Relaxed structures from a DFT study of Cl substituting for Ti at the coincidence interface of C54 TiSi2(001) with Si-terminated 3C-SiC(111)

They can include metastable forms and reference structures, such as a clean host or a free molecule. Learned potentials proposed many of the starting structures, and made any amorphous part.

A slab (C28ClSi70Ti20, net moment 2 μB), relaxed in r2SCAN with the first 23 atoms held:
119
Lattice="7.1153 4.1324 0 -7.1577 4.1324 0 0 0 36.32" pbc="T T F"
Si 2.013 2.316 14.02
Si -1.06 2.913 13.993
Si 0.956 5.28 13.977
Si -2.12 5.855 14.02
Si -0.066 8.226 14.012
Si -4.133 3.515 14.056
Si 4.022 4.667 14.057
C -3.802 5.279 14.547
C 0.277 1.771 14.618
C -0.731 4.649 14.614
C -2.76 2.281 14.693
C 5.426 3.492 14.686
C 2.333 4.121 14.692
C 1.263 7.054 14.693
Ti -1.344 1.059 16.422
Si 0.933 2.021 16.514
Si -1.376 4.418 16.481
Ti 0.907 5.341 16.52
Si -3.173 2.805 16.6
Si 2.775 3.618 16.587
Si -6.112 3.726 16.58
Si -1.448 6.82 16.588
Ti -3.806 5.271 16.728
Cl -0.049 8.234 4.437
Si 2.006 2.324 6.503
Si -1.058 2.915 6.502
Si -4.112 3.501 6.498
Si 4.03 4.675 6.503
Si 0.967 5.274 6.504
Si -2.086 5.854 6.495
Si -0.062 8.225 6.508
C 0.304 1.718 7.101
C -2.754 2.314 7.101
C 5.41 3.5 7.096
C 2.33 4.094 7.108
C -0.728 4.68 7.113
C -3.79 5.274 7.099
C 1.292 7.054 7.101
Si 0.305 1.728 9.001
Si -2.755 2.317 8.998
Si 5.394 3.498 8.995
Si 2.331 4.09 8.999
Si -0.733 4.682 9.003
Si -3.793 5.273 8.997
Si 1.302 7.043 9.001
C -1.395 1.135 9.618
C 3.697 2.913 9.615
C 0.628 3.5 9.614
C -2.434 4.091 9.618
C -5.486 4.681 9.623
C 2.663 5.859 9.619
C -0.397 6.453 9.617
Si -1.398 1.135 11.507
Si 3.696 2.909 11.509
Si 0.624 3.493 11.5
Si -2.439 4.093 11.511
Si -5.484 4.684 11.517
Si 2.671 5.86 11.511
Si -0.405 6.46 11.502
C 1.987 2.336 12.12
C -1.084 2.905 12.113
C -4.131 3.482 12.144
C 0.964 5.272 12.117
C -2.09 5.869 12.121
C -0.07 8.229 12.126
C 4.029 4.672 12.151
Ti -0.23 3.203 18.56
Si -0.168 0.466 18.716
Si -2.61 1.712 18.68
Ti -4.899 3.178 18.684
Ti 4.453 3.22 18.678
Si 2.184 4.675 18.695
Si -0.288 5.941 18.738
Si 2.1 1.777 18.827
Si -2.56 4.633 18.831
Si -0.258 1.812 20.802
Ti -2.599 3.167 20.846
Si -0.193 4.582 20.809
Ti 2.15 3.231 20.853
Si -4.968 4.565 20.864
Si 4.58 4.583 20.864
Si 2.09 5.946 20.863
Si -2.64 5.971 20.867
Ti -0.246 7.335 20.861
Ti 0.972 1.133 22.971
Si -1.367 2.533 22.971
Si 3.364 2.53 22.985
Si -3.814 3.867 22.981
Si 0.917 3.866 22.975
Si 5.685 3.867 22.983
Ti -1.421 5.266 22.971
Ti 3.333 5.265 22.997
Si 0.982 6.663 22.982
Ti -1.399 1.135 25.101
Si -3.774 2.538 25.131
Si 1.01 2.54 25.086
Si -6.213 3.853 25.12
Si -1.459 3.858 25.085
Si 3.325 3.862 25.133
Ti -3.804 5.265 25.106
Ti 0.95 5.265 25.102
Si -1.394 6.677 25.121
Si -0.094 0.598 27.238
Si -2.599 1.789 27.227
Ti -0.225 3.199 27.229
Si 2.15 4.609 27.229
Si -0.356 5.8 27.238
Si 2.114 1.804 27.266
Ti 4.534 3.14 27.31
Ti -4.983 3.258 27.309
Si -2.563 4.594 27.265
Si -0.245 7.331 29.069
Si -3.804 5.264 29.25
Si 4.528 4.67 29.316
Si 2.136 5.861 29.318
Ti -2.557 3.086 29.382
Ti 2.107 3.311 29.383
Si -0.164 1.962 29.506
Si -0.285 4.433 29.508

A slab (C28ClSi70Ti20, net moment 1 μB), relaxed in r2SCAN with the first 23 atoms held:
119
Lattice="7.1153 4.1324 0 -7.1577 4.1324 0 0 0 36.32" pbc="T T F"
Si 2.013 2.316 14.02
Si -1.06 2.913 13.993
Si 0.956 5.28 13.977
Si -2.12 5.855 14.02
Si -0.066 8.226 14.012
Si -4.133 3.515 14.056
Si 4.022 4.667 14.057
C -3.802 5.279 14.547
C 0.277 1.771 14.618
C -0.731 4.649 14.614
C -2.76 2.281 14.693
C 5.426 3.492 14.686
C 2.333 4.121 14.692
C 1.263 7.054 14.693
Ti -1.344 1.059 16.422
Si 0.933 2.021 16.514
Si -1.376 4.418 16.481
Ti 0.907 5.341 16.52
Si -3.173 2.805 16.6
Si 2.775 3.618 16.587
Si -6.112 3.726 16.58
Si -1.448 6.82 16.588
Ti -3.806 5.271 16.728
Si 2.006 2.318 6.502
Si -1.057 2.916 6.505
Si -4.112 3.499 6.5
Si 4.035 4.677 6.502
Si 0.969 5.273 6.504
Si -2.089 5.854 6.5
Si -0.062 8.226 6.503
C 0.304 1.733 7.103
C -2.753 2.316 7.102
C 5.397 3.494 7.098
C 2.332 4.092 7.1
C -0.728 4.682 7.11
C -3.79 5.271 7.102
C 1.302 7.046 7.101
Si 0.304 1.729 9.001
Si -2.756 2.318 8.999
Si 5.394 3.498 8.995
Si 2.331 4.09 8.998
Si -0.733 4.682 9.003
Si -3.791 5.273 8.999
Si 1.302 7.043 9
C -1.395 1.134 9.616
C 3.695 2.912 9.617
C 0.629 3.502 9.615
C -2.433 4.091 9.619
C -5.487 4.682 9.621
C 2.664 5.857 9.62
C -0.396 6.454 9.614
Si -1.398 1.134 11.507
Si 3.695 2.909 11.511
Si 0.625 3.494 11.501
Si -2.439 4.093 11.512
Si -5.484 4.683 11.516
Si 2.671 5.859 11.512
Si -0.405 6.46 11.501
C 1.986 2.336 12.121
C -1.083 2.905 12.113
C -4.131 3.482 12.143
C 0.964 5.272 12.117
C -2.089 5.87 12.121
C -0.07 8.229 12.126
C 4.029 4.672 12.152
Ti -0.23 3.203 18.559
Si -0.168 0.466 18.714
Si -2.61 1.711 18.678
Ti -4.899 3.177 18.686
Ti 4.453 3.219 18.681
Si 2.183 4.674 18.694
Si -0.288 5.938 18.738
Si 2.1 1.778 18.828
Si -2.561 4.635 18.83
Si -0.264 1.811 20.8
Ti -2.599 3.168 20.843
Si -0.186 4.582 20.81
Ti 2.147 3.228 20.855
Si -4.972 4.566 20.865
Si 4.574 4.586 20.862
Si 2.096 5.943 20.864
Si -2.635 5.97 20.871
Ti -0.245 7.334 20.854
Ti 0.968 1.143 22.972
Si 3.361 2.527 22.984
Si -1.356 2.557 22.964
Si -3.814 3.866 22.975
Si 0.912 3.852 22.988
Si 5.689 3.867 22.963
Ti -1.415 5.256 22.977
Ti 3.335 5.267 23.002
Si 0.979 6.649 22.968
Ti -1.45 1.157 25.05
Si -3.772 2.546 25.137
Si 0.991 2.522 25.149
Si -6.182 3.867 25.089
Si 3.308 3.857 25.133
Ti -3.805 5.25 25.095
Ti 0.963 5.261 25.098
Si -1.414 6.661 25.087
Si -1.464 3.864 25.169
Si -0.265 0.468 27.034
Si 2.323 1.876 27.241
Si -0.332 5.8 27.186
Si -2.578 1.851 27.277
Ti -5.021 3.216 27.291
Ti 4.585 3.21 27.274
Si -2.602 4.617 27.298
Si 2.156 4.601 27.251
Ti -0.19 3.177 27.377
Si 0.953 0.952 28.938
Si -0.51 7.249 29.074
Si 2.303 5.822 29.336
Ti 2.249 3.165 29.395
Ti -2.666 3.302 29.434
Si 4.476 4.734 29.352
Si 0.066 4.799 29.484
Si -0.319 2.602 30.109
Cl -3.519 5.284 30.702

A slab (C28ClSi70Ti20, net moment 1 μB), relaxed in r2SCAN with the first 23 atoms held:
119
Lattice="7.1153 4.1324 0 -7.1577 4.1324 0 0 0 36.32" pbc="T T F"
Si 2.013 2.316 14.02
Si -1.06 2.913 13.993
Si 0.956 5.28 13.977
Si -2.12 5.855 14.02
Si -0.066 8.226 14.012
Si -4.133 3.515 14.056
Si 4.022 4.667 14.057
C -3.802 5.279 14.547
C 0.277 1.771 14.618
C -0.731 4.649 14.614
C -2.76 2.281 14.693
C 5.426 3.492 14.686
C 2.333 4.121 14.692
C 1.263 7.054 14.693
Ti -1.344 1.059 16.422
Si 0.933 2.021 16.514
Si -1.376 4.418 16.481
Ti 0.907 5.341 16.52
Si -3.173 2.805 16.6
Si 2.775 3.618 16.587
Si -6.112 3.726 16.58
Si -1.448 6.82 16.588
Ti -3.806 5.271 16.728
Si 2.005 2.318 6.502
Si -1.057 2.916 6.505
Si -4.112 3.499 6.5
Si 4.035 4.677 6.502
Si 0.969 5.273 6.504
Si -2.089 5.854 6.5
Si -0.063 8.226 6.503
C 0.304 1.733 7.103
C -2.753 2.316 7.102
C 5.397 3.494 7.098
C 2.332 4.092 7.1
C -0.728 4.682 7.11
C -3.79 5.271 7.102
C 1.301 7.046 7.101
Si 0.304 1.729 9.001
Si -2.756 2.318 8.999
Si 5.394 3.498 8.995
Si 2.331 4.09 8.998
Si -0.733 4.682 9.003
Si -3.792 5.273 8.999
Si 1.302 7.044 9
C -1.395 1.134 9.616
C 3.695 2.912 9.617
C 0.629 3.503 9.615
C -2.433 4.091 9.619
C -5.487 4.682 9.622
C 2.664 5.857 9.62
C -0.396 6.454 9.614
Si -1.398 1.134 11.507
Si 3.695 2.909 11.511
Si 0.625 3.494 11.501
Si -2.439 4.093 11.512
Si -5.484 4.683 11.516
Si 2.671 5.859 11.512
Si -0.405 6.46 11.501
C 1.986 2.336 12.121
C -1.083 2.905 12.113
C -4.131 3.482 12.143
C 0.964 5.272 12.117
C -2.089 5.869 12.121
C -0.07 8.229 12.126
C 4.029 4.672 12.152
Ti -0.231 3.202 18.562
Si -0.167 0.465 18.715
Si -2.613 1.71 18.677
Ti -4.899 3.179 18.686
Ti 4.453 3.219 18.68
Si 2.185 4.674 18.693
Si -0.288 5.941 18.736
Si 2.1 1.778 18.831
Si -2.561 4.634 18.831
Si -0.259 1.808 20.807
Ti -2.597 3.166 20.843
Si -0.19 4.587 20.814
Ti 2.149 3.233 20.858
Si -4.973 4.568 20.87
Si 4.584 4.586 20.855
Si 2.089 5.942 20.859
Si -2.634 5.967 20.87
Ti -0.242 7.332 20.855
Ti 0.97 1.137 22.988
Si 3.367 2.516 22.98
Si -1.364 2.551 22.969
Si -3.814 3.874 22.976
Si 0.912 3.867 22.99
Si 5.689 3.87 22.962
Ti -1.419 5.263 22.984
Ti 3.336 5.261 22.984
Si 0.99 6.653 22.979
Ti -1.405 1.135 25.067
Si -3.774 2.55 25.1
Si 1.017 2.55 25.137
Si -6.193 3.834 25.108
Si 3.365 3.845 25.11
Si -1.467 3.851 25.14
Ti -3.79 5.263 25.118
Ti 0.953 5.265 25.128
Si -1.432 6.692 25.113
Si -0.116 0.597 27.154
Si -2.529 2.003 27.153
Si 2.17 4.456 27.184
Si -0.411 5.821 27.199
Si 2.098 1.762 27.277
Si -2.632 4.481 27.339
Ti -5.041 3.091 27.387
Ti -0.199 3.211 27.395
Ti 4.553 3.216 27.368
Si -0.109 7.434 29.044
Si 3.376 5.516 29.1
Si -4.158 4.8 29.213
Si 0.903 5.183 29.206
Si -1.13 1.595 29.264
Ti 2.457 3.152 29.413
Ti -1.684 5.449 29.639
Si 4.846 3.776 30.121
Cl -1.589 4.481 31.67

A slab (C28ClSi70Ti20, net moment 1 μB), relaxed in r2SCAN with the first 23 atoms held:
119
Lattice="7.1153 4.1324 0 -7.1577 4.1324 0 0 0 36.32" pbc="T T F"
Si 2.013 2.316 14.02
Si -1.06 2.913 13.993
Si 0.956 5.28 13.977
Si -2.12 5.855 14.02
Si -0.066 8.226 14.012
Si -4.133 3.515 14.056
Si 4.022 4.667 14.057
C -3.802 5.279 14.547
C 0.277 1.771 14.618
C -0.731 4.649 14.614
C -2.76 2.281 14.693
C 5.426 3.492 14.686
C 2.333 4.121 14.692
C 1.263 7.054 14.693
Ti -1.344 1.059 16.422
Si 0.933 2.021 16.514
Si -1.376 4.418 16.481
Ti 0.907 5.341 16.52
Si -3.173 2.805 16.6
Si 2.775 3.618 16.587
Si -6.112 3.726 16.58
Si -1.448 6.82 16.588
Ti -3.806 5.271 16.728
Si 2.006 2.318 6.502
Si -1.057 2.916 6.505
Si -4.112 3.499 6.5
Si 4.035 4.677 6.502
Si 0.969 5.273 6.504
Si -2.089 5.854 6.5
Si -0.063 8.226 6.504
C 0.304 1.733 7.103
C -2.753 2.316 7.102
C 5.397 3.494 7.098
C 2.332 4.092 7.1
C -0.728 4.682 7.11
C -3.79 5.271 7.102
C 1.302 7.046 7.101
Si 0.304 1.729 9.001
Si -2.756 2.318 8.999
Si 5.394 3.498 8.995
Si 2.331 4.09 8.998
Si -0.733 4.682 9.003
Si -3.792 5.273 8.999
Si 1.302 7.044 9
C -1.395 1.134 9.617
C 3.695 2.912 9.617
C 0.629 3.502 9.615
C -2.433 4.091 9.619
C -5.487 4.682 9.622
C 2.664 5.857 9.62
C -0.396 6.454 9.615
Si -1.398 1.134 11.507
Si 3.695 2.909 11.511
Si 0.625 3.494 11.501
Si -2.439 4.093 11.512
Si -5.484 4.683 11.516
Si 2.671 5.859 11.512
Si -0.405 6.46 11.501
C 1.986 2.336 12.121
C -1.083 2.905 12.113
C -4.131 3.482 12.143
C 0.964 5.272 12.117
C -2.089 5.869 12.121
C -0.07 8.229 12.126
C 4.029 4.672 12.152
Ti -0.229 3.204 18.56
Si -0.169 0.466 18.714
Si -2.611 1.71 18.68
Ti -4.898 3.177 18.684
Ti 4.453 3.221 18.679
Si 2.186 4.674 18.697
Si -0.286 5.941 18.739
Si 2.1 1.778 18.828
Si -2.56 4.635 18.83
Si -0.261 1.812 20.797
Ti -2.598 3.168 20.843
Si -0.193 4.583 20.813
Ti 2.149 3.23 20.859
Si -4.966 4.562 20.862
Si 4.582 4.585 20.867
Si 2.095 5.942 20.865
Si -2.64 5.972 20.869
Ti -0.243 7.334 20.86
Ti 0.974 1.136 22.958
Si -1.36 2.542 22.963
Si 3.365 2.53 22.988
Si -3.812 3.868 22.98
Si 0.916 3.873 22.989
Si 5.69 3.859 22.983
Ti -1.422 5.267 22.976
Ti 3.338 5.265 23.009
Si 0.987 6.652 22.982
Ti -1.404 1.137 25.07
Si -3.794 2.538 25.144
Si 1.014 2.528 25.082
Si -6.212 3.838 25.089
Si -1.465 3.856 25.086
Si 3.342 3.857 25.15
Ti -3.797 5.265 25.108
Ti 0.936 5.27 25.139
Si -1.369 6.68 25.155
Si -0.065 0.611 27.124
Si -2.59 1.784 27.214
Ti -0.219 3.179 27.217
Si 2.148 4.575 27.238
Si 2.137 1.802 27.276
Ti 4.561 3.136 27.35
Ti -5.002 3.249 27.337
Si -2.56 4.586 27.266
Si -0.349 5.8 27.369
Si -0.251 7.516 29.055
Si 4.554 4.694 29.319
Si -3.792 5.243 29.263
Si 2.207 5.806 29.32
Si -0.177 1.82 29.427
Ti -2.554 3.073 29.371
Ti 2.119 3.277 29.392
Si -0.259 4.215 29.592
Cl -0.331 7.077 31.161

A slab (C28Si70Ti21, net moment 0.7 μB), relaxed in r2SCAN with the first 23 atoms held:
119
Lattice="7.1153 4.1324 0 -7.1577 4.1324 0 0 0 36.32" pbc="T T F"
Si 2.013 2.316 14.02
Si -1.06 2.913 13.993
Si 0.956 5.28 13.977
Si -2.12 5.855 14.02
Si -0.066 8.226 14.012
Si -4.133 3.515 14.056
Si 4.022 4.667 14.057
C -3.802 5.279 14.547
C 0.277 1.771 14.618
C -0.731 4.649 14.614
C -2.76 2.281 14.693
C 5.426 3.492 14.686
C 2.333 4.121 14.692
C 1.263 7.054 14.693
Ti -1.344 1.059 16.422
Si 0.933 2.021 16.514
Si -1.376 4.418 16.481
Ti 0.907 5.341 16.52
Si -3.173 2.805 16.6
Si 2.775 3.618 16.587
Si -6.112 3.726 16.58
Si -1.448 6.82 16.588
Ti -3.806 5.271 16.728
Si 2.006 2.318 6.502
Si -1.057 2.916 6.505
Si -4.112 3.499 6.5
Si 4.035 4.677 6.502
Si 0.969 5.273 6.504
Si -2.089 5.854 6.5
Si -0.062 8.226 6.504
C 0.304 1.733 7.103
C -2.753 2.316 7.102
C 5.397 3.494 7.098
C 2.332 4.092 7.1
C -0.728 4.682 7.11
C -3.79 5.271 7.102
C 1.302 7.046 7.101
Si 0.304 1.729 9.001
Si -2.756 2.318 8.999
Si 5.394 3.498 8.995
Si 2.331 4.09 8.998
Si -0.733 4.682 9.003
Si -3.792 5.273 8.999
Si 1.302 7.044 9
C -1.395 1.134 9.617
C 3.695 2.912 9.617
C 0.629 3.503 9.615
C -2.433 4.091 9.619
C -5.487 4.682 9.622
C 2.664 5.857 9.62
C -0.396 6.454 9.615
Si -1.398 1.135 11.507
Si 3.695 2.909 11.511
Si 0.625 3.494 11.501
Si -2.439 4.093 11.512
Si -5.484 4.684 11.516
Si 2.671 5.859 11.512
Si -0.405 6.46 11.501
C 1.986 2.336 12.121
C -1.083 2.905 12.113
C -4.131 3.482 12.143
C 0.964 5.272 12.117
C -2.089 5.87 12.121
C -0.07 8.229 12.126
C 4.029 4.672 12.152
Ti -0.231 3.202 18.559
Si -0.168 0.465 18.715
Si -2.612 1.711 18.679
Ti -4.901 3.177 18.684
Ti 4.453 3.22 18.678
Si 2.184 4.673 18.695
Si -0.289 5.94 18.739
Si 2.099 1.777 18.828
Si -2.562 4.632 18.831
Si -0.262 1.812 20.801
Ti -2.601 3.166 20.846
Si -0.194 4.58 20.809
Ti 2.148 3.229 20.856
Si -4.971 4.564 20.863
Si 4.58 4.582 20.863
Si 2.088 5.944 20.861
Si -2.641 5.97 20.867
Ti -0.247 7.335 20.861
Ti 0.968 1.133 22.969
Si -1.369 2.535 22.969
Si 3.363 2.528 22.984
Si -3.816 3.867 22.98
Si 0.914 3.868 22.978
Si 5.684 3.864 22.98
Ti -1.423 5.263 22.972
Ti 3.332 5.265 22.994
Si 0.978 6.654 22.98
Ti -1.402 1.135 25.088
Si -3.777 2.544 25.127
Si 1.011 2.549 25.087
Si -6.206 3.844 25.111
Si -1.46 3.856 25.09
Si 3.321 3.864 25.128
Ti -3.808 5.261 25.101
Ti 0.948 5.267 25.112
Si -1.39 6.672 25.121
Si -0.05 0.669 27.177
Si -2.599 1.786 27.204
Ti -0.223 3.22 27.246
Si 2.151 4.602 27.242
Si -0.361 5.8 27.245
Si 2.137 1.81 27.258
Ti 4.527 3.152 27.289
Ti -4.994 3.251 27.326
Si -2.569 4.602 27.261
Si -0.444 7.466 28.945
Ti -2.597 3.097 29.343
Si 4.549 4.67 29.312
Si -3.801 5.27 29.258
Ti 2.075 3.281 29.37
Si 2.438 5.789 29.396
Si -0.23 1.884 29.522
Si -0.358 4.282 29.589
Ti 0.558 6.204 30.854

A slab (C28ClSi70Ti20, net moment 6 μB), relaxed in r2SCAN with the first 23 atoms held:
119
Lattice="7.1153 4.1324 0 -7.1577 4.1324 0 0 0 36.32" pbc="T T F"
Si 2.013 2.316 14.02
Si -1.06 2.913 13.993
Si 0.956 5.28 13.977
Si -2.12 5.855 14.02
Si -0.066 8.226 14.012
Si -4.133 3.515 14.056
Si 4.022 4.667 14.057
C -3.802 5.279 14.547
C 0.277 1.771 14.618
C -0.731 4.649 14.614
C -2.76 2.281 14.693
C 5.426 3.492 14.686
C 2.333 4.121 14.692
C 1.263 7.054 14.693
Ti -1.344 1.059 16.422
Si 0.933 2.021 16.514
Si -1.376 4.418 16.481
Ti 0.907 5.341 16.52
Si -3.173 2.805 16.6
Si 2.775 3.618 16.587
Si -6.112 3.726 16.58
Si -1.448 6.82 16.588
Ti -3.806 5.271 16.728
Cl -0.055 8.221 4.435
Si 2.008 2.322 6.497
Si -1.058 2.91 6.498
Si -4.113 3.502 6.497
Si 4.029 4.681 6.497
Si 0.972 5.268 6.499
Si -2.092 5.858 6.494
Si -0.062 8.221 6.505
C 0.305 1.715 7.099
C -2.756 2.319 7.107
C 5.408 3.503 7.094
C 2.334 4.09 7.11
C -0.728 4.68 7.105
C -3.789 5.273 7.106
C 1.293 7.05 7.098
Si 0.305 1.727 8.999
Si -2.756 2.319 9
Si 5.393 3.499 8.994
Si 2.332 4.089 9.001
Si -0.733 4.682 8.998
Si -3.791 5.273 9
Si 1.302 7.042 8.999
C -1.395 1.135 9.618
C 3.698 2.912 9.617
C 0.628 3.5 9.612
C -2.432 4.092 9.619
C -5.486 4.681 9.623
C 2.662 5.858 9.62
C -0.397 6.453 9.614
Si -1.398 1.135 11.507
Si 3.696 2.909 11.51
Si 0.624 3.493 11.499
Si -2.438 4.093 11.512
Si -5.484 4.683 11.517
Si 2.67 5.859 11.511
Si -0.405 6.46 11.5
C 1.987 2.336 12.12
C -1.083 2.905 12.113
C -4.131 3.482 12.143
C 0.964 5.272 12.116
C -2.089 5.87 12.121
C -0.07 8.229 12.125
C 4.029 4.672 12.151
Ti -0.23 3.203 18.56
Si -0.168 0.465 18.715
Si -2.611 1.711 18.68
Ti -4.899 3.177 18.684
Ti 4.452 3.22 18.678
Si 2.184 4.675 18.695
Si -0.288 5.941 18.738
Si 2.099 1.776 18.827
Si -2.561 4.633 18.83
Si -0.259 1.811 20.802
Ti -2.599 3.166 20.846
Si -0.193 4.582 20.809
Ti 2.149 3.23 20.853
Si -4.969 4.564 20.864
Si 4.579 4.583 20.864
Si 2.09 5.946 20.863
Si -2.641 5.97 20.867
Ti -0.246 7.335 20.861
Ti 0.971 1.133 22.97
Si -1.368 2.533 22.971
Si 3.363 2.53 22.984
Si -3.814 3.867 22.981
Si 0.917 3.866 22.975
Si 5.685 3.867 22.983
Ti -1.422 5.265 22.971
Ti 3.332 5.264 22.996
Si 0.981 6.662 22.982
Ti -1.4 1.134 25.101
Si -3.774 2.537 25.131
Si 1.009 2.54 25.086
Si -6.214 3.853 25.12
Si -1.46 3.858 25.085
Si 3.324 3.861 25.133
Ti -3.804 5.265 25.106
Ti 0.949 5.264 25.102
Si -1.395 6.677 25.121
Si -0.094 0.598 27.237
Si -2.6 1.789 27.227
Ti -0.225 3.199 27.229
Si 2.149 4.609 27.228
Si -0.357 5.8 27.238
Si 2.113 1.804 27.265
Ti 4.533 3.14 27.31
Ti -4.984 3.258 27.309
Si -2.564 4.594 27.265
Si -0.245 7.331 29.068
Si -3.806 5.264 29.249
Si 4.528 4.67 29.317
Si 2.136 5.861 29.317
Ti -2.557 3.086 29.383
Ti 2.107 3.312 29.383
Si -0.165 1.963 29.506
Si -0.285 4.433 29.508

A slab (C28ClSi70Ti20, net moment 7 μB), relaxed in r2SCAN with the first 23 atoms held:
119
Lattice="7.1153 4.1324 0 -7.1577 4.1324 0 0 0 36.32" pbc="T T F"
Si 2.013 2.316 14.02
Si -1.06 2.913 13.993
Si 0.956 5.28 13.977
Si -2.12 5.855 14.02
Si -0.066 8.226 14.012
Si -4.133 3.515 14.056
Si 4.022 4.667 14.057
C -3.802 5.279 14.547
C 0.277 1.771 14.618
C -0.731 4.649 14.614
C -2.76 2.281 14.693
C 5.426 3.492 14.686
C 2.333 4.121 14.692
C 1.263 7.054 14.693
Ti -1.344 1.059 16.422
Si 0.933 2.021 16.514
Si -1.376 4.418 16.481
Ti 0.907 5.341 16.52
Si -3.173 2.805 16.6
Si 2.775 3.618 16.587
Si -6.112 3.726 16.58
Si -1.448 6.82 16.588
Ti -3.806 5.271 16.728
Si 2.005 2.319 6.498
Si -1.055 2.909 6.5
Si -4.116 3.5 6.498
Si 4.033 4.681 6.498
Si 0.972 5.271 6.499
Si -2.091 5.861 6.495
Si -0.061 8.222 6.5
C 0.308 1.728 7.106
C -2.754 2.319 7.104
C 5.396 3.499 7.101
C 2.334 4.09 7.103
C -0.729 4.681 7.102
C -3.789 5.272 7.103
C 1.302 7.042 7.105
Si 0.305 1.727 9.002
Si -2.756 2.319 9
Si 5.393 3.499 8.996
Si 2.332 4.089 8.999
Si -0.733 4.682 8.998
Si -3.791 5.272 8.999
Si 1.302 7.042 9.002
C -1.395 1.135 9.617
C 3.696 2.911 9.618
C 0.629 3.503 9.613
C -2.432 4.092 9.618
C -5.486 4.681 9.623
C 2.664 5.856 9.621
C -0.397 6.453 9.614
Si -1.398 1.135 11.507
Si 3.695 2.909 11.511
Si 0.625 3.494 11.5
Si -2.438 4.093 11.511
Si -5.484 4.683 11.517
Si 2.671 5.859 11.512
Si -0.405 6.46 11.5
C 1.986 2.336 12.121
C -1.083 2.905 12.113
C -4.131 3.482 12.143
C 0.964 5.272 12.117
C -2.089 5.87 12.121
C -0.07 8.229 12.125
C 4.029 4.672 12.152
Ti -0.23 3.203 18.559
Si -0.168 0.466 18.714
Si -2.611 1.711 18.678
Ti -4.899 3.177 18.686
Ti 4.454 3.219 18.681
Si 2.183 4.674 18.693
Si -0.288 5.938 18.738
Si 2.1 1.778 18.828
Si -2.561 4.635 18.83
Si -0.264 1.811 20.8
Ti -2.599 3.168 20.843
Si -0.186 4.582 20.81
Ti 2.148 3.228 20.855
Si -4.972 4.566 20.865
Si 4.575 4.586 20.862
Si 2.096 5.943 20.864
Si -2.635 5.97 20.871
Ti -0.244 7.334 20.854
Ti 0.968 1.143 22.972
Si 3.361 2.526 22.984
Si -1.356 2.557 22.964
Si -3.814 3.866 22.975
Si 0.913 3.852 22.988
Si 5.689 3.867 22.963
Ti -1.415 5.256 22.978
Ti 3.335 5.267 23.002
Si 0.98 6.649 22.968
Ti -1.449 1.157 25.05
Si -3.772 2.546 25.137
Si 0.991 2.522 25.149
Si -6.182 3.867 25.089
Si 3.309 3.857 25.133
Ti -3.804 5.25 25.095
Ti 0.963 5.261 25.098
Si -1.414 6.661 25.087
Si -1.464 3.864 25.169
Si -0.266 0.468 27.034
Si 2.323 1.875 27.241
Si -0.333 5.799 27.185
Si -2.577 1.85 27.277
Ti -5.021 3.215 27.291
Ti 4.585 3.21 27.275
Si -2.602 4.617 27.299
Si 2.156 4.601 27.251
Ti -0.19 3.176 27.377
Si 0.953 0.952 28.938
Si -0.508 7.248 29.073
Si 2.301 5.822 29.336
Ti 2.247 3.165 29.395
Ti -2.667 3.301 29.435
Si 4.476 4.733 29.352
Si 0.064 4.797 29.484
Si -0.32 2.6 30.11
Cl -3.523 5.279 30.704
